Relaxed point defects in SeIn2S2 (R-3m)

Each is one defect in a periodic cell, named by the atoms that it adds and removes. Nearby atoms may have rearranged, and its site needn't be the most stable one. Unless it was free, the lattice is the bulk crystal's, which may come from another functional.

Cl in place of one S atom (ClIn20S19Se10, charge +1), relaxed in r2SCAN+rVV10:
50
Lattice="-9.6352 3.3377 0 -3.8541 -4.4503 -9.0692 -5.7811 -5.5629 9.0692" pbc="T T T"
In -11.57 -2.22 -7.205
In -7.722 -2.178 -7.154
S -13.502 -3.337 -6.019
S -9.647 -3.302 -5.973
S -5.806 -3.318 -5.964
S -11.593 -0.02 -5.964
S -7.68 -4.475 -3.103
S -15.402 -4.417 -3.088
S -11.57 -4.417 -3.115
Cl -13.487 -1.123 -3.127
S -9.658 -1.131 -3.104
S -5.751 -1.144 -3.103
In -17.332 -5.571 -1.913
In -13.479 -5.565 -1.899
In -9.649 -5.566 -1.935
In -7.701 -2.231 -1.926
In -9.634 1.107 -1.909
In -5.872 -5.615 -1.758
In -11.467 -2.283 -1.768
In -3.848 -2.128 -1.761
Se -5.73 -3.369 -0.076
Se -13.476 -3.28 -0.065
Se -11.585 -0.028 -0.078
Se -7.732 -6.69 0.033
Se -15.426 -6.645 -0.004
Se -11.561 -6.644 -0.001
Se -9.583 -3.362 0.017
Se -7.707 -0.014 -0.019
Se -3.873 0.038 0.013
Se -0.039 -0.001 -0.018
In -9.659 -7.791 1.922
In -15.464 -4.467 1.896
In -11.538 -4.456 1.888
In -7.701 -4.479 1.941
In -13.474 -1.115 1.875
In -9.594 -1.122 1.884
In -5.767 -1.064 1.892
In -1.926 -1.075 1.882
S -3.847 -2.219 3.049
S -9.64 -5.566 3.122
S -5.754 -5.574 3.082
S -13.497 -5.512 3.082
S -11.537 -2.218 3.06
S -7.664 -2.229 3.076
S -7.734 -6.712 5.964
S -13.486 -3.344 5.959
S -9.62 -3.337 5.968
S -5.769 -3.345 5.956
In -11.558 -4.456 7.14
In -7.69 -4.465 7.147
